Relaxed crystal structures

PdHf8Ti15O48 (Cm), relaxed in r2SCAN:
{"group": "Cm", "cell": {"a": 13.202, "b": 14.537, "c": 9.818, "beta": 118.83}, "sites": [["Pd", "2a", 0.3022, 0, 0.1763], ["Ti", "4b", 0.3139, 0.2578, 0.1668], ["Ti", "2a", 0.3152, 0.5, 0.1834], ["Ti", "4b", 0.321, 0.1257, 0.6903], ["Ti", "4b", 0.3123, 0.3715, 0.6797], ["Ti", "2a", 0.676, 0, 0.8149], ["Ti", "4b", 0.6881, 0.2445, 0.8144], ["Ti", "2a", 0.6943, 0.5, 0.8279], ["Ti", "4b", 0.6904, 0.1263, 0.3299], ["Ti", "4b", 0.6899, 0.3778, 0.3291], ["Hf", "2a", -0.0198, 0, -0.0348], ["Hf", "4b", 0.022, 0.2456, 0.0332], ["Hf", "2a", 0.016, 0.5, 0.042], ["Hf", "4b", 0.0161, 0.1249, 0.5338], ["Hf", "4b", -0.0191, 0.3701, 0.4634], ["O", "2a", 0.3492, 0, 0.0125], ["O", "4b", 0.3592, 0.2562, 0.0199], ["O", "2a", 0.3534, 0.5, 0.0285], ["O", "4b", 0.3538, 0.1321, 0.5269], ["O", "4b", 0.35, 0.3709, 0.5166], ["O", "2a", 0.6341, 0, 0.9666], ["O", "4b", 0.6543, 0.254, 0.9781], ["O", "2a", 0.6452, 0.5, 0.9786], ["O", "4b", 0.646, 0.123, 0.4814], ["O", "4b", 0.6434, 0.3837, 0.4725], ["O", "2a", 0.2362, 0, 0.3181], ["O", "4b", 0.1814, 0.2474, 0.2642], ["O", "2a", 0.1826, 0.5, 0.2681], ["O", "4b", 0.1836, 0.1251, 0.7614], ["O", "4b", 0.2151, 0.3786, 0.7947], ["O", "2a", 0.8257, 0, 0.7365], ["O", "4b", 0.7796, 0.2513, 0.6969], ["O", "2a", 0.8, 0.5, 0.7236], ["O", "4b", 0.7797, 0.1237, 0.2016], ["O", "4b", 0.8186, 0.3677, 0.2349], ["O", "2a", 0.4568, 0, 0.3498], ["O", "4b", 0.4528, 0.2632, 0.3572], ["O", "2a", 0.4459, 0.5, 0.3699], ["O", "4b", 0.4537, 0.1368, 0.869], ["O", "4b", 0.4541, 0.3623, 0.8567], ["O", "2a", 0.5459, 0, 0.6297], ["O", "4b", 0.5461, 0.2409, 0.6397], ["O", "2a", 0.5394, 0.5, 0.6561], ["O", "4b", 0.5404, 0.1261, 0.1541], ["O", "4b", 0.5557, 0.3909, 0.1397]]}

HfTi2O6 (Cm), no spin, relaxed in r2SCAN:
{"group": "Cm", "cell": {"a": 13.206, "b": 14.491, "c": 9.805, "beta": 118.79}, "sites": [["Ti", "2a", 0.3022, 0, 0.1763], ["Ti", "4b", 0.3052, 0.2557, 0.1719], ["Ti", "2a", 0.3092, 0.5, 0.1855], ["Ti", "4b", 0.3119, 0.1243, 0.6896], ["Ti", "4b", 0.3055, 0.3709, 0.6813], ["Ti", "2a", 0.6698, 0, 0.8171], ["Ti", "4b", 0.6809, 0.2441, 0.8182], ["Ti", "2a", 0.6819, 0.5, 0.8274], ["Ti", "4b", 0.6835, 0.1263, 0.3311], ["Ti", "4b", 0.6815, 0.3793, 0.3291], ["Hf", "2a", -0.0267, 0, -0.033], ["Hf", "4b", 0.0128, 0.246, 0.0354], ["Hf", "2a", 0.0083, 0.5, 0.0394], ["Hf", "4b", 0.0087, 0.1264, 0.5352], ["Hf", "4b", -0.0255, 0.3721, 0.4651], ["O", "2a", 0.341, 0, 0.0164], ["O", "4b", 0.3496, 0.2533, 0.0225], ["O", "2a", 0.3464, 0.5, 0.0293], ["O", "4b", 0.3461, 0.1275, 0.5272], ["O", "4b", 0.3431, 0.3696, 0.5182], ["O", "2a", 0.6294, 0, 0.9701], ["O", "4b", 0.6444, 0.2521, 0.9791], ["O", "2a", 0.6413, 0.5, 0.9863], ["O", "4b", 0.6401, 0.1235, 0.4838], ["O", "4b", 0.6361, 0.3813, 0.4747], ["O", "2a", 0.2172, 0, 0.3028], ["O", "4b", 0.1757, 0.2471, 0.2644], ["O", "2a", 0.1763, 0.5, 0.2693], ["O", "4b", 0.1731, 0.1256, 0.7636], ["O", "4b", 0.2093, 0.3788, 0.7971], ["O", "2a", 0.8198, 0, 0.7379], ["O", "4b", 0.7745, 0.2523, 0.7019], ["O", "2a", 0.7833, 0.5, 0.7177], ["O", "4b", 0.7742, 0.1241, 0.2048], ["O", "4b", 0.8107, 0.3718, 0.2381], ["O", "2a", 0.4515, 0, 0.3458], ["O", "4b", 0.4456, 0.2617, 0.3585], ["O", "2a", 0.4399, 0.5, 0.3716], ["O", "4b", 0.4444, 0.1301, 0.8714], ["O", "4b", 0.4476, 0.3622, 0.8584], ["O", "2a", 0.5388, 0, 0.6312], ["O", "4b", 0.5391, 0.2387, 0.641], ["O", "2a", 0.5298, 0.5, 0.6569], ["O", "4b", 0.5331, 0.1261, 0.1566], ["O", "4b", 0.5443, 0.3883, 0.1408]]}

Hf8Ti16O47Te (Cm), relaxed in r2SCAN:
{"group": "Cm", "cell": {"a": 13.204, "b": 14.531, "c": 9.83, "beta": 117.61}, "sites": [["Ti", "2a", 0.3022, 0, 0.1763], ["Ti", "4b", 0.2949, 0.2585, 0.1623], ["Ti", "2a", 0.3049, 0.5, 0.1993], ["Ti", "4b", 0.3135, 0.1231, 0.6859], ["Ti", "4b", 0.3046, 0.3697, 0.687], ["Ti", "2a", 0.7052, 0, 0.8631], ["Ti", "4b", 0.6726, 0.2452, 0.8093], ["Ti", "2a", 0.6806, 0.5, 0.8267], ["Ti", "4b", 0.6776, 0.1279, 0.3348], ["Ti", "4b", 0.6759, 0.3788, 0.3291], ["Hf", "2a", -0.0204, 0, -0.0271], ["Hf", "4b", 0.0076, 0.2468, 0.0343], ["Hf", "2a", 0.0088, 0.5, 0.0486], ["Hf", "4b", 0.0035, 0.1231, 0.5371], ["Hf", "4b", -0.0387, 0.3591, 0.4425], ["O", "2a", 0.3385, 0, 0.0127], ["O", "4b", 0.3445, 0.2568, 0.0194], ["O", "2a", 0.3531, 0.5, 0.0478], ["O", "4b", 0.3268, 0.1512, 0.5036], ["O", "4b", 0.3365, 0.3715, 0.5191], ["O", "2a", 0.6436, 0, 0.9994], ["O", "4b", 0.6391, 0.248, 0.9748], ["O", "2a", 0.6407, 0.5, 0.9876], ["O", "4b", 0.6306, 0.1264, 0.4831], ["O", "4b", 0.6285, 0.3856, 0.4722], ["O", "2a", 0.219, 0, 0.3091], ["O", "4b", 0.1639, 0.2476, 0.257], ["O", "2a", 0.1729, 0.5, 0.2823], ["O", "4b", 0.1677, 0.1255, 0.7637], ["O", "4b", 0.2073, 0.3795, 0.7997], ["O", "2a", 0.8217, 0, 0.755], ["O", "4b", 0.7692, 0.2532, 0.6991], ["O", "2a", 0.7726, 0.5, 0.7109], ["O", "4b", 0.7672, 0.1231, 0.208], ["O", "4b", 0.8054, 0.3688, 0.2253], ["O", "2a", 0.4455, 0, 0.3409], ["O", "4b", 0.4362, 0.2706, 0.3487], ["O", "2a", 0.4342, 0.5, 0.3817], ["O", "4b", 0.436, 0.1352, 0.8727], ["O", "4b", 0.4448, 0.3592, 0.8547], ["Te", "2a", 0.4882, 0, 0.6633], ["O", "4b", 0.5344, 0.2403, 0.6334], ["O", "2a", 0.5265, 0.5, 0.6634], ["O", "4b", 0.5284, 0.1245, 0.1584], ["O", "4b", 0.5424, 0.3894, 0.1351]]}
